Relaxed point defects in La4O5Se (P-3m1)

Each is one defect in a periodic cell, named by the atoms that it adds and removes. Nearby atoms may have rearranged, and its site needn't be the most stable one. Unless it was free, the lattice is the bulk crystal's, which may come from another functional.

One O vacancy (La28O34Se7, charge +2), loosely relaxed in r2SCAN:
69
Lattice="-8.0339 -6.9575 0 -10.0423 3.4788 0 0 0 -13.2381" pbc="T T T"
O -12.053 -0.004 -13.123
La -8.032 -4.639 -11.806
La -13.977 -1.196 -11.758
La -2.078 -1.212 -11.759
La -10.048 -1.079 -11.761
La -12.055 -4.691 -11.723
La -6.065 -1.128 -11.722
La -7.987 2.343 -11.723
O -10.062 -5.826 -11.162
O -11.995 -2.373 -11.198
O -16.033 -2.324 -11.161
O -8.042 -2.287 -11.16
O -4.089 -2.342 -11.2
O -10.022 1.229 -11.2
O -6.026 1.16 -11.144
O -14.007 -1.165 -9.375
O -2.032 -1.201 -9.376
O -10.062 -1.122 -9.377
O -12.061 -4.657 -9.346
O -8.035 -4.64 -9.337
O -6.033 -1.142 -9.346
O -8.019 2.321 -9.348
La -10.038 -5.812 -8.724
La -16.058 -2.306 -8.723
La -12.038 -2.329 -8.694
La -8.045 -2.32 -8.722
La -4.025 -2.324 -8.7
La -10.039 1.163 -8.697
La -6.029 1.162 -8.642
Se -14.057 -3.459 -6.585
Se -10.067 -3.471 -6.644
Se -5.996 -3.463 -6.643
Se -12.053 0 -6.594
Se -8.043 -0.013 -6.586
Se -3.999 -0.008 -6.584
Se -10.044 3.446 -6.642
La -8.03 -4.637 -4.746
La -12.032 -4.64 -4.51
La -14.064 -1.162 -4.507
La -10.04 -1.166 -4.508
La -6.04 -1.176 -4.512
La -2.004 -1.161 -4.505
La -8.034 2.33 -4.511
O -12.031 -2.327 -3.87
O -4.033 -2.334 -3.87
O -10.041 1.177 -3.87
O -6.02 1.155 -3.888
O -9.9 -5.737 -3.781
O -8.048 -2.47 -3.776
O -16.191 -2.239 -3.779
O -12.083 -4.633 -2.093
O -13.984 -1.173 -2.078
O -2.055 -1.219 -2.078
O -10.068 -1.091 -2.077
O -6.001 -1.14 -2.091
O -8.024 2.287 -2.09
La -4.049 -2.354 -1.477
La -12 -2.338 -1.477
La -10.052 1.206 -1.478
La -6.023 1.157 -1.48
La -10.169 -5.882 -1.375
La -15.93 -2.387 -1.371
La -8.04 -2.169 -1.367
O -8.032 -6.665 -0.239
O -9.794 -3.632 -0.238
O -6.296 -3.632 -0.249
O -14.121 -3.459 -0.037
O -8.014 -0.065 -0.035
O -3.965 0.046 -0.035

One O vacancy (La28O34Se7, charge +1, atomic moments summing to 0.4 μB), relaxed in r2SCAN:
69
Lattice="-8.0339 -6.9575 0 -10.0423 3.4788 0 0 0 -13.2381" pbc="T T T"
O -12.052 0.001 -13.188
La -12.047 -4.67 -11.757
La -8.034 -4.642 -11.785
La -14.027 -1.178 -11.771
La -2.046 -1.178 -11.772
La -10.045 -1.12 -11.771
La -6.059 -1.148 -11.756
La -8.016 2.342 -11.756
O -12.028 -2.346 -11.182
O -4.056 -2.327 -11.181
O -10.032 1.193 -11.179
O -6.027 1.16 -11.16
O -10.052 -5.812 -11.143
O -16.049 -2.322 -11.141
O -8.041 -2.304 -11.144
O -12.057 -4.647 -9.358
O -14.033 -1.163 -9.37
O -6.029 -1.151 -9.358
O -2.024 -1.182 -9.371
O -10.052 -1.139 -9.37
O -8.026 2.317 -9.358
O -8.034 -4.64 -9.343
La -10.038 -5.805 -8.717
La -16.065 -2.316 -8.715
La -12.043 -2.323 -8.713
La -8.038 -2.32 -8.717
La -4.022 -2.324 -8.711
La -10.044 1.163 -8.711
La -6.025 1.158 -8.687
Se -14.059 -3.475 -6.606
Se -10.051 -3.473 -6.629
Se -6.008 -3.472 -6.628
Se -12.049 -0.001 -6.607
Se -8.036 -0.006 -6.607
Se -4.009 -0.002 -6.607
Se -10.04 3.46 -6.628
La -8.031 -4.643 -4.653
La -12.04 -4.64 -4.519
La -14.06 -1.164 -4.517
La -10.036 -1.166 -4.517
La -6.029 -1.17 -4.518
La -2.005 -1.155 -4.516
La -8.036 2.325 -4.519
O -12.039 -2.323 -3.873
O -4.02 -2.328 -3.873
O -10.042 1.164 -3.873
O -6.024 1.157 -3.881
O -9.977 -5.764 -3.828
O -8.033 -2.397 -3.828
O -16.124 -2.282 -3.828
O -12.068 -4.636 -2.089
O -14.024 -1.166 -2.084
O -2.025 -1.184 -2.084
O -10.049 -1.135 -2.084
O -6.01 -1.15 -2.087
O -8.03 2.3 -2.088
La -12.024 -2.326 -1.467
La -4.027 -2.338 -1.468
La -10.048 1.176 -1.468
La -6.024 1.157 -1.471
La -10.112 -5.839 -1.422
La -15.991 -2.36 -1.422
La -8.028 -2.243 -1.421
O -8.023 -6.822 -0.097
O -9.924 -3.562 -0.108
O -6.153 -3.55 -0.115
O -14.113 -3.455 -0.022
O -8.024 -0.065 -0.023
O -3.969 0.036 -0.021

One Se vacancy (La28O35Se6, charge +1, atomic moments summing to 0.2 μB), relaxed in r2SCAN:
69
Lattice="-8.0339 -6.9575 0 -10.0423 3.4788 0 0 0 -13.2381" pbc="T T T"
O -14.03 -3.491 -13.235
O -10.05 -3.447 -13.235
O -12.079 -0.023 -13.235
La -12.075 -4.628 -11.787
La -8.035 -4.641 -11.784
La -10.043 -1.185 -11.787
La -6.028 -1.158 -11.766
La -2.009 -1.158 -11.784
La -14.04 -1.146 -11.787
La -8.038 2.32 -11.784
O -10.05 -5.793 -11.161
O -16.06 -2.317 -11.161
O -10.045 1.151 -11.161
O -12.052 -2.319 -11.124
O -8.03 -2.338 -11.132
O -4.003 -2.305 -11.133
O -6.045 1.166 -11.131
O -12.047 -4.644 -9.354
O -14.07 -1.16 -9.355
O -10.04 -1.152 -9.356
O -8.035 -4.672 -9.348
O -6.028 -1.159 -9.343
O -1.98 -1.141 -9.345
O -8.066 2.336 -9.345
La -10.065 -5.784 -8.756
La -16.049 -2.307 -8.757
La -10.044 1.135 -8.756
La -12.052 -2.318 -8.712
La -8.03 -2.325 -8.712
La -4.016 -2.311 -8.713
La -6.034 1.159 -8.712
Se -14.104 -3.477 -6.623
Se -10.026 -3.513 -6.623
Se -6.044 -3.513 -6.622
Se -12.033 0.037 -6.624
Se -8.05 0.035 -6.622
Se -3.975 -0.002 -6.623
La -12.044 -4.636 -4.534
La -8.034 -4.612 -4.489
La -14.061 -1.167 -4.533
La -10.049 -1.153 -4.533
La -6.026 -1.159 -4.532
La -2.031 -1.172 -4.488
La -8.014 2.306 -4.489
O -10.012 -5.814 -3.901
O -16.098 -2.337 -3.901
O -12.05 -2.319 -3.901
O -8.038 -2.325 -3.889
O -4.009 -2.319 -3.889
O -10.044 1.194 -3.897
O -6.031 1.166 -3.89
O -12.033 -4.644 -2.114
O -8.034 -4.629 -2.086
O -14.075 -1.173 -2.113
O -6.026 -1.16 -2.12
O -2.018 -1.162 -2.082
O -10.048 -1.141 -2.112
O -8.028 2.314 -2.085
La -10.04 -5.797 -1.462
La -16.07 -2.321 -1.462
La -12.051 -2.319 -1.478
La -8.035 -2.294 -1.458
La -4.037 -2.333 -1.458
La -6.003 1.149 -1.458
La -10.042 1.161 -1.462
O -8.033 -6.956 -0.004
O -6.001 -3.459 -0.012
O -8.028 -0.034 -0.012
O -4.05 0.015 -0.01

One La vacancy (La27O35Se7, charge -3), relaxed in r2SCAN:
69
Lattice="-8.0339 -6.9575 0 -10.0423 3.4788 0 0 0 -13.2381" pbc="T T T"
La -12.04 -4.608 -11.767
La -10.08 -1.232 -11.755
La -6.005 -1.179 -11.767
La -1.923 -1.157 -11.756
La -14.101 -1.087 -11.757
La -8.066 2.312 -11.764
O -6.026 1.162 -11.151
O -10.291 -5.943 -11.126
O -15.821 -2.459 -11.128
O -12.128 -2.283 -11.09
O -3.953 -2.267 -11.091
O -8.033 -2.037 -11.126
O -10.032 1.076 -11.087
O -12.083 -4.585 -9.319
O -10.097 -1.219 -9.31
O -1.927 -1.187 -9.31
O -14.081 -1.075 -9.311
O -5.968 -1.15 -9.32
O -8.062 2.272 -9.319
O -8.041 -4.64 -9.159
La -10.011 -5.775 -8.806
La -8.023 -2.365 -8.806
La -16.112 -2.295 -8.808
La -12.095 -2.298 -8.69
La -3.982 -2.283 -8.688
La -10.03 1.109 -8.684
La -6.027 1.166 -8.734
Se -14.091 -3.465 -6.619
Se -10.045 -3.473 -6.604
Se -6.021 -3.475 -6.604
Se -12.052 0.002 -6.576
Se -8.015 -0.036 -6.62
Se -3.998 0.029 -6.619
Se -0.004 -0.002 -6.604
La -12.049 -4.63 -4.537
La -8.03 -4.636 -4.493
La -14.084 -1.152 -4.504
La -10.032 -1.177 -4.503
La -6.028 -1.157 -4.541
La -1.996 -1.137 -4.503
La -8.038 2.32 -4.536
O -10.023 -5.768 -3.861
O -16.097 -2.316 -3.86
O -12.066 -2.307 -3.914
O -8.02 -2.346 -3.86
O -4.008 -2.304 -3.916
O -10.04 1.147 -3.913
O -6.024 1.164 -3.926
O -12.035 -4.665 -2.177
O -6.065 -1.155 -2.177
O -8.016 2.354 -2.171
O -14.124 -1.163 -2.13
O -10.003 -1.21 -2.127
O -1.986 -1.096 -2.129
O -8.035 -4.638 -2.023
La -12.076 -2.335 -1.461
La -4.023 -2.284 -1.465
La -10.013 1.153 -1.464
La -6.021 1.163 -1.474
La -10.071 -5.769 -1.397
La -16.07 -2.346 -1.4
La -7.997 -2.309 -1.399
O -14.06 -3.517 -0.158
O -7.995 0.026 -0.15
O -4.06 0.027 -0.16
O -10.425 -3.361 -0.063
O -5.737 -3.21 -0.073
O -9.97 3.09 -0.06
O -12.052 -0.001 -0.034

One interstitial Se atom (La28O35Se8, charge -2), loosely relaxed in r2SCAN:
71
Lattice="-8.0339 -6.9575 0 -10.0423 3.4788 0 0 0 -13.2381" pbc="T T T"
Se -17.896 -3.521 -13.229
O -9.914 -3.459 -13.123
O -5.473 1.007 -12.848
La -14.043 -1.179 -11.764
La -9.967 -1.167 -11.787
La -11.947 -4.685 -11.705
La -7.95 -4.502 -11.686
La -1.934 -1.28 -11.665
La -5.906 -1.015 -11.706
La -7.735 2.248 -11.573
O -12.015 -2.343 -11.133
O -4.008 -2.318 -11.098
O -7.899 -2.211 -11.101
O -9.967 -5.811 -11.041
O -15.952 -2.344 -11.004
O -9.814 1.106 -11.026
O -5.974 1.156 -10.569
O -11.893 -4.615 -9.259
O -7.949 -4.575 -9.314
O -13.965 -1.153 -9.313
O -9.97 -1.195 -9.331
O -1.92 -1.213 -9.26
O -5.919 -1.203 -9.241
O -7.97 2.368 -9.183
La -9.942 -5.808 -8.698
La -15.981 -2.292 -8.667
La -11.961 -2.325 -8.728
La -7.937 -2.28 -8.683
La -3.946 -2.343 -8.674
La -9.927 1.139 -8.678
La -5.909 1.161 -8.43
Se -17.979 -3.456 -6.624
Se -9.948 -3.507 -6.63
Se -5.946 -3.463 -6.608
Se -13.951 -3.401 -6.601
Se -11.937 -0.034 -6.639
Se -7.978 -0.047 -6.595
Se -3.865 -0.043 -6.598
La -11.971 -4.639 -4.576
La -9.95 -1.249 -4.578
La -1.87 -1.194 -4.612
La -13.929 -1.111 -4.586
La -7.963 2.344 -4.613
La -7.945 -4.634 -4.54
La -5.915 -1.177 -4.547
O -5.951 1.155 -4.088
O -9.988 -5.806 -3.962
O -15.93 -2.252 -3.983
O -3.908 -2.274 -3.958
O -9.893 1.036 -4.013
O -11.987 -2.358 -3.934
O -7.902 -2.322 -3.916
O -1.811 -1.234 -2.337
O -8.007 2.365 -2.288
O -7.978 -4.63 -2.198
O -9.979 -1.319 -2.202
O -13.861 -1.066 -2.216
O -12.017 -4.644 -2.142
O -5.901 -1.179 -2.119
La -10.041 -5.849 -1.576
La -15.854 -2.19 -1.584
La -9.926 0.972 -1.612
La -6.095 1.183 -1.641
La -7.918 -2.352 -1.466
La -12.005 -2.342 -1.471
La -3.805 -2.245 -1.504
O -14.049 -3.084 -0.097
O -3.265 -0.393 -0.13
O -8.179 -0.169 -0.147
O -5.997 -3.584 -0.014
O -11.884 -0.034 -0.025

One interstitial La atom (La29O35Se7, charge +3), loosely relaxed in r2SCAN:
71
Lattice="-8.0339 -6.9575 0 -10.0423 3.4788 0 0 0 -13.2381" pbc="T T T"
O -6.218 -3.28 -13.213
O -4.094 -0.262 -13.215
O -7.758 0.068 -13.223
O -13.931 -3.622 -13.094
O -9.988 -3.29 -13.092
O -12.241 -0.044 -13.087
La -8.069 -4.117 -11.943
La -2.443 -1.447 -11.945
La -7.576 2.088 -11.943
La -11.947 -4.58 -11.73
La -14.07 -1.283 -11.731
La -6.028 -1.158 -11.743
La -10.157 -1.094 -11.727
O -9.998 -5.811 -11.28
O -16.108 -2.354 -11.278
O -10.042 1.213 -11.295
O -12.057 -2.319 -11.067
La -8.037 -6.955 -11
O -4.164 -2.471 -11.045
O -8.098 -2.113 -11.042
O -5.824 1.113 -11.042
O -1.957 -1.126 -9.452
O -8.032 -4.698 -9.449
O -8.093 2.346 -9.448
O -12.006 -4.629 -9.31
O -14.08 -1.204 -9.311
O -6.031 -1.156 -9.261
O -10.082 -1.121 -9.31
La -10.103 -5.752 -8.609
La -16.004 -2.292 -8.609
La -12.057 -2.319 -8.638
La -8.037 -2.307 -8.644
La -4.037 -2.325 -8.646
La -10.052 1.09 -8.609
La -6.018 1.156 -8.643
Se -14.049 -3.49 -6.584
Se -10.032 -3.462 -6.588
Se -6.038 -3.495 -6.603
Se -12.073 0.002 -6.586
Se -8.046 0.012 -6.604
Se -3.996 -0.001 -6.604
Se -0.002 0 -6.627
La -6.027 -1.158 -4.604
La -12.005 -4.635 -4.515
La -8.055 -4.633 -4.519
La -14.078 -1.199 -4.511
La -2.002 -1.178 -4.517
La -10.068 -1.124 -4.511
La -8.021 2.334 -4.519
O -4.02 -2.365 -3.921
O -8.073 -2.29 -3.92
O -5.982 1.181 -3.922
O -10.018 -5.838 -3.846
O -16.114 -2.317 -3.846
O -12.051 -2.319 -3.845
O -10.019 1.199 -3.843
O -6.024 -1.161 -2.226
O -11.971 -4.646 -2.024
O -8.067 -4.599 -2.042
O -14.108 -1.224 -2.02
O -2.024 -1.205 -2.039
O -10.078 -1.083 -2.019
O -7.989 2.331 -2.043
La -4.104 -2.363 -1.57
La -8.028 -2.217 -1.569
La -5.944 1.105 -1.569
La -10.001 -5.854 -1.469
La -16.141 -2.326 -1.468
La -12.051 -2.32 -1.47
La -10.011 1.228 -1.463
O -8.038 -6.95 -0.084

One interstitial La atom (La29O35Se7, charge +2, atomic moments summing to 0.7 μB), loosely relaxed in r2SCAN:
71
Lattice="-8.0339 -6.9575 0 -10.0423 3.4788 0 0 0 -13.2381" pbc="T T T"
O -13.952 -3.577 -13.137
O -10.052 -3.326 -13.148
O -12.274 -0.051 -13.137
La -8.067 -4.26 -11.978
La -2.395 -1.395 -11.996
La -7.617 2.135 -11.984
La -6.038 -1.166 -11.753
La -11.956 -4.588 -11.735
La -14.08 -1.245 -11.736
La -10.138 -1.134 -11.749
O -10.04 1.174 -11.455
O -10.025 -5.793 -11.249
O -16.087 -2.329 -11.245
O -4.129 -2.426 -11.059
O -12.065 -2.318 -11.063
O -8.085 -2.174 -11.079
O -5.866 1.121 -11.06
La -10.046 3.424 -10.768
O -8.038 -4.675 -9.412
O -1.965 -1.124 -9.44
O -8.083 2.338 -9.44
O -12.031 -4.619 -9.302
O -14.072 -1.167 -9.296
O -6.031 -1.161 -9.28
O -10.07 -1.134 -9.325
La -8.035 -2.328 -8.679
La -4.011 -2.306 -8.661
La -6.036 1.155 -8.663
La -10.122 -5.734 -8.599
La -15.992 -2.27 -8.604
La -12.057 -2.308 -8.646
La -10.048 1.072 -8.597
Se -14.055 -3.495 -6.586
Se -10.04 -3.454 -6.583
Se -6.031 -3.489 -6.603
Se -12.067 0.004 -6.58
Se -8.043 0.012 -6.599
Se -4.001 0.009 -6.601
Se -0.002 0 -6.631
La -6.029 -1.163 -4.598
La -12.01 -4.632 -4.511
La -8.051 -4.63 -4.512
La -14.073 -1.196 -4.518
La -1.999 -1.176 -4.498
La -10.065 -1.117 -4.494
La -8.03 2.332 -4.507
O -4.012 -2.364 -3.913
O -8.079 -2.296 -3.897
O -5.99 1.18 -3.915
O -10.014 -5.834 -3.842
O -16.119 -2.321 -3.849
O -12.041 -2.319 -3.845
O -10.022 1.206 -3.827
O -6.023 -1.166 -2.235
O -14.108 -1.233 -2.066
O -11.976 -4.651 -2.047
O -8.067 -4.596 -2.031
O -2.018 -1.2 -2.013
O -10.069 -1.071 -2.008
O -7.99 2.331 -2.025
La -5.936 1.095 -1.553
La -4.111 -2.387 -1.549
La -16.136 -2.318 -1.451
La -12.052 -2.325 -1.451
La -8.023 -2.226 -1.525
La -10.002 -5.845 -1.446
La -10.008 1.237 -1.412
O -8.032 -6.921 -0.027
O -6.123 -3.315 -0.027
O -4.095 -0.203 -0.003
O -7.748 0.045 -0.015

O in place of one La atom (La27O36Se7, charge -1), loosely relaxed in r2SCAN:
70
Lattice="-8.0339 -6.9575 0 -10.0423 3.4788 0 0 0 -13.2381" pbc="T T T"
O -9.919 -3.457 -13.222
O -14.166 -3.394 -13.235
O -11.997 -0.048 -13.189
La -12.023 -4.648 -11.771
La -8.037 -4.633 -11.761
La -14.056 -1.181 -11.771
La -2.029 -1.15 -11.774
La -7.99 2.378 -11.775
La -6.053 -1.163 -11.735
La -10.059 -1.132 -11.736
O -12.049 -2.347 -11.168
O -4.025 -2.312 -11.204
O -10.021 1.239 -11.222
O -6.015 1.176 -11.198
O -10.06 -5.81 -11.134
O -16.058 -2.31 -11.103
O -8.036 -2.285 -11.1
O -12.061 -4.657 -9.381
O -2.007 -1.182 -9.387
O -14.04 -1.149 -9.38
O -10.064 -1.122 -9.365
O -6.017 -1.138 -9.367
O -8.005 2.315 -9.381
O -8.045 -4.638 -9.334
La -10.027 -5.797 -8.668
La -16.079 -2.298 -8.656
La -12.045 -2.335 -8.693
La -8.043 -2.335 -8.663
La -4.026 -2.329 -8.701
La -10.028 1.19 -8.705
La -6.018 1.166 -8.711
Se -14.064 -3.488 -6.652
Se -10.053 -3.484 -6.649
Se -6.024 -3.462 -6.639
Se -12.034 -0.006 -6.636
Se -8.018 -0.044 -6.601
Se -4.027 -0.007 -6.638
Se -10.033 3.473 -6.641
La -10.074 -1.221 -4.558
La -5.964 -1.187 -4.551
La -12.034 -4.623 -4.527
La -14.113 -1.155 -4.545
La -1.97 -1.135 -4.545
La -8.045 2.322 -4.548
O -12.056 -2.257 -3.879
O -4.01 -2.282 -3.88
O -10.041 1.092 -3.879
O -6.018 1.134 -3.894
O -10.446 -6.026 -3.751
O -8.146 -3.975 -3.79
O -15.694 -2.555 -3.763
O -7.993 -2.482 -3.761
O -8.049 -4.475 -2.391
O -10.02 -1.176 -2.117
O -6.031 -1.143 -2.109
O -12.102 -4.544 -2.008
O -1.964 -1.222 -2.012
O -14.034 -1.068 -2.02
O -8.059 2.243 -2.016
La -10.113 -5.828 -1.512
La -16.013 -2.355 -1.52
La -12.057 -2.256 -1.466
La -4.015 -2.274 -1.472
La -10.042 1.109 -1.479
La -6.014 1.16 -1.493
La -8.022 -2.236 -1.285
O -8.018 -6.658 -0.116
O -3.959 0.043 -0.067
O -6.177 -3.449 -0.006
O -8.025 -0.106 -0.007

O in place of one La atom (La27O36Se7, charge -3), loosely relaxed in r2SCAN:
70
Lattice="-8.0339 -6.9575 0 -10.0423 3.4788 0 0 0 -13.2381" pbc="T T T"
O -12.066 -0.002 -13.221
O -5.398 -3.08 -12.849
La -12.025 -4.635 -11.74
La -10.042 -1.212 -11.732
La -1.97 -1.184 -11.723
La -6.035 -1.061 -11.656
La -8.094 2.343 -11.732
La -14.013 -1.158 -11.64
O -10.289 -5.957 -11.102
O -15.809 -2.452 -11.059
O -8.023 -2.036 -11.071
O -10.063 1.083 -11.056
O -6.041 1.225 -11.087
O -12.057 -2.336 -11.048
O -3.945 -2.256 -10.998
O -12.087 -4.612 -9.281
O -10.098 -1.217 -9.274
O -1.942 -1.192 -9.271
O -5.991 -1.117 -9.262
O -8.092 2.28 -9.272
O -14.04 -1.106 -9.249
O -8.056 -4.65 -9.121
La -10.022 -5.789 -8.773
La -8.04 -2.378 -8.761
La -16.125 -2.297 -8.759
La -10.044 1.106 -8.654
La -6.052 1.188 -8.668
La -12.072 -2.332 -8.634
La -3.999 -2.286 -8.644
Se -14.116 -3.474 -6.588
Se -10.081 -3.497 -6.58
Se -6.049 -3.489 -6.575
Se -8.045 -0.059 -6.593
Se -12.095 -0.016 -6.56
Se -4.037 0.01 -6.594
Se -0.035 -0.024 -6.586
La -12.092 -4.661 -4.523
La -8.091 -4.671 -4.495
La -14.134 -1.183 -4.477
La -10.113 -1.187 -4.516
La -6.077 -1.196 -4.502
La -2.037 -1.158 -4.509
La -8.077 2.27 -4.541
O -10.102 -5.816 -3.87
O -16.14 -2.371 -3.866
O -8.102 -2.353 -3.865
O -12.128 -2.343 -3.904
O -4.046 -2.325 -3.905
O -10.101 1.135 -3.915
O -6.048 1.11 -3.916
O -12.095 -4.688 -2.157
O -10.129 -1.195 -2.157
O -8.052 2.229 -2.205
O -8.164 -4.705 -2.117
O -14.141 -1.177 -2.104
O -6.104 -1.198 -2.118
O -2.054 -1.132 -2.103
La -4.032 -2.308 -1.489
La -6.068 1.118 -1.453
La -10.129 -5.778 -1.4
La -16.159 -2.465 -1.432
La -12.139 -2.358 -1.448
La -8.17 -2.342 -1.448
La -10.068 1.125 -1.449
O -6.377 -3.696 -0.537
O -14.127 -3.572 -0.123
O -10.405 -3.368 -0.117
O -8.085 -0.004 -0.083
O -4.102 0.041 -0.104
O -9.911 3.086 -0.088

O in place of one La atom (La27O36Se7, charge -5), relaxed in r2SCAN:
70
Lattice="-8.0339 -6.9575 0 -10.0423 3.4788 0 0 0 -13.2381" pbc="T T T"
O -13.979 -3.486 -13.209
O -7.979 -0.067 -13.22
O -4.061 0.024 -13.195
O -10.021 3.281 -13.179
O -10.301 -3.234 -13.077
O -5.823 -3.224 -13.064
O -12.12 -0.03 -13.109
La -12.026 -4.559 -11.858
La -8.029 -4.565 -11.945
La -8.032 2.356 -11.868
La -10.107 -1.152 -11.817
La -14.08 -1.079 -11.829
La -6.008 -1.129 -11.81
La -1.987 -1.131 -11.848
O -9.993 -5.748 -11.237
O -16.11 -2.275 -11.239
O -8.053 -2.32 -11.174
O -10.024 1.178 -11.152
O -6.032 1.217 -11.165
O -12.117 -2.266 -11.068
O -3.964 -2.249 -11.085
O -12.033 -4.623 -9.42
O -8.033 -4.597 -9.406
O -14.113 -1.109 -9.391
O -10.051 -1.139 -9.385
O -6.041 -1.121 -9.39
O -1.974 -1.107 -9.416
O -8.026 2.369 -9.438
La -10.015 -5.759 -8.778
La -16.101 -2.269 -8.771
La -10.027 1.202 -8.768
La -6.021 1.205 -8.789
La -12.07 -2.291 -8.735
La -8.049 -2.308 -8.747
La -4.016 -2.279 -8.736
Se -8.033 -6.943 -6.739
Se -14.1 -3.45 -6.739
Se -10.077 -3.482 -6.72
Se -6.019 -3.441 -6.7
Se -12.02 0.046 -6.709
Se -8.022 0.034 -6.707
Se -4.009 0.035 -6.729
La -12.119 -4.584 -4.601
La -9.994 -1.243 -4.584
La -14.034 -1.077 -4.602
La -6.02 -1.135 -4.573
La -1.876 -1.061 -4.522
La -8.157 2.404 -4.522
O -4.003 -2.27 -3.954
O -10.043 0.984 -3.989
O -6.031 1.187 -3.956
O -10.538 -5.976 -3.896
O -15.564 -2.515 -3.894
O -12.062 -2.259 -3.945
O -8.001 -2.019 -3.8
O -8.021 -6.905 -2.928
O -12.017 -4.536 -2.101
O -14.1 -1.097 -2.066
O -10.104 -1.127 -2.061
O -5.975 -1.105 -2.122
O -2.111 -1.286 -1.981
O -7.886 2.178 -1.99
La -9.856 -5.881 -1.724
La -16.24 -2.416 -1.718
La -10.028 1.305 -1.596
La -12.1 -2.27 -1.506
La -4.074 -2.332 -1.49
La -8.047 -2.116 -1.492
La -5.887 1.181 -1.511
O -8.036 -4.456 -1.257

O in place of one La atom (La27O36Se7, charge -2, atomic moments summing to 0.6 μB), loosely relaxed in r2SCAN:
70
Lattice="-8.0339 -6.9575 0 -10.0423 3.4788 0 0 0 -13.2381" pbc="T T T"
O -10.366 -3.314 -13.151
O -5.738 -3.263 -13.156
O -12.054 0.013 -13.164
O -10.012 3.129 -13.153
La -12.026 -4.59 -11.83
La -8.029 -4.632 -11.808
La -10.11 -1.198 -11.817
La -6.01 -1.176 -11.843
La -1.925 -1.171 -11.815
La -14.082 -1.066 -11.817
La -8.069 2.316 -11.843
O -10.009 -5.773 -11.208
O -16.091 -2.296 -11.215
O -8.037 -2.335 -11.22
O -6.011 1.171 -11.234
O -12.133 -2.291 -11.103
O -3.968 -2.244 -11.112
O -10.014 1.104 -11.099
O -12.035 -4.633 -9.405
O -8.03 -4.623 -9.387
O -10.056 -1.196 -9.384
O -6.041 -1.15 -9.419
O -14.108 -1.108 -9.379
O -1.968 -1.134 -9.379
O -8.018 2.336 -9.419
La -10.026 -5.784 -8.751
La -16.074 -2.31 -8.763
La -8.042 -2.299 -8.771
La -4.01 -2.279 -8.763
La -6.017 1.174 -8.811
La -12.07 -2.301 -8.745
La -10.024 1.165 -8.736
Se -8.016 -6.932 -6.692
Se -14.056 -3.479 -6.712
Se -9.99 -3.489 -6.667
Se -12.083 0.011 -6.696
Se -8.016 0.015 -6.716
Se -4.024 0.005 -6.713
Se -6.114 -3.5 -6.645
La -12.046 -4.627 -4.566
La -14.079 -1.156 -4.555
La -10.031 -1.169 -4.563
La -6.024 -1.142 -4.555
La -1.994 -1.133 -4.574
La -8.045 2.324 -4.571
O -12.062 -2.297 -3.937
O -4.005 -2.303 -3.94
O -10.049 1.15 -3.942
O -6.023 1.177 -3.93
O -10.418 -5.997 -3.831
O -15.702 -2.532 -3.826
O -8.023 -1.884 -3.827
O -8.014 -4.602 -2.418
O -12.091 -4.59 -2.11
O -10.091 -1.175 -2.089
O -1.96 -1.183 -2.102
O -14.056 -1.095 -2.09
O -5.98 -1.128 -2.097
O -8.048 2.274 -2.109
La -10.149 -5.841 -1.569
La -15.978 -2.375 -1.561
La -8.029 -2.205 -1.562
La -12.081 -2.308 -1.502
La -4 -2.28 -1.506
La -10.026 1.142 -1.505
La -6.025 1.177 -1.512
O -8.048 -4.649 -0.936
O -14.111 -3.45 -0.118
O -8.025 -0.033 -0.089
O -3.956 0.05 -0.122

Se in place of one La atom (La27O35Se8, charge +1), loosely relaxed in r2SCAN:
70
Lattice="-8.0339 -6.9575 0 -10.0423 3.4788 0 0 0 -13.2381" pbc="T T T"
O -12.007 -0.09 -13.158
O -14.277 -3.32 -13.08
O -8.05 -0.087 -13.079
La -8.076 2.225 -11.861
La -12.036 -4.584 -11.766
La -10.107 -1.172 -11.832
La -14.001 -1.075 -11.823
La -5.888 -1.146 -11.839
La -1.948 -1.134 -11.763
Se -7.905 -4.545 -11.266
O -6.348 -5.304 -11.177
O -7.78 -2.81 -11.198
O -6.012 1.165 -11.189
O -10.198 -5.854 -11.085
O -12.06 -2.281 -11.071
O -3.962 -2.291 -11.084
O -10.044 1.118 -11.076
O -8.125 -4.661 -9.519
O -14.116 -1.201 -9.358
O -9.915 -1.216 -9.394
O -6.086 -1.16 -9.389
O -8.023 2.453 -9.441
O -12.103 -4.611 -9.34
O -1.999 -1.185 -9.316
La -6.048 1.178 -8.775
La -10.169 -5.856 -8.718
La -12.034 -2.31 -8.706
La -4.024 -2.332 -8.711
La -10.039 1.172 -8.724
La -16.004 -2.334 -8.589
La -8.014 -2.24 -8.584
Se -8.041 -6.931 -6.65
Se -14.052 -3.49 -6.629
Se -10.021 -3.501 -6.646
Se -6.037 -3.483 -6.623
Se -12.045 0.006 -6.646
Se -8.025 0.041 -6.636
Se -4.057 -0.001 -6.641
La -12.034 -4.643 -4.515
La -8.036 -4.644 -4.489
La -14.051 -1.161 -4.523
La -10.023 -1.158 -4.539
La -6.046 -1.156 -4.529
La -2.011 -1.14 -4.538
La -8.027 2.346 -4.509
O -8.031 -2.35 -3.877
O -16.076 -2.309 -3.865
O -12.016 -2.331 -3.928
O -4.032 -2.305 -3.934
O -10.038 1.189 -3.93
O -6.009 1.17 -3.901
O -10.038 -5.781 -3.85
O -12.066 -4.656 -2.053
O -14.04 -1.174 -2.147
O -10.001 -1.146 -2.139
O -6.078 -1.121 -2.126
O -1.998 -1.131 -2.121
O -7.99 2.309 -2.084
O -8.048 -4.643 -2.024
La -11.999 -2.298 -1.509
La -4.039 -2.307 -1.519
La -6.002 1.138 -1.505
La -10.049 1.193 -1.514
La -10.023 -5.801 -1.403
La -16.045 -2.287 -1.407
La -8.038 -2.346 -1.426
O -5.71 -3.302 -0.119
O -10.278 -3.259 -0.04
O -4.057 -0.059 -0.016
O -10.009 3.151 -0.025
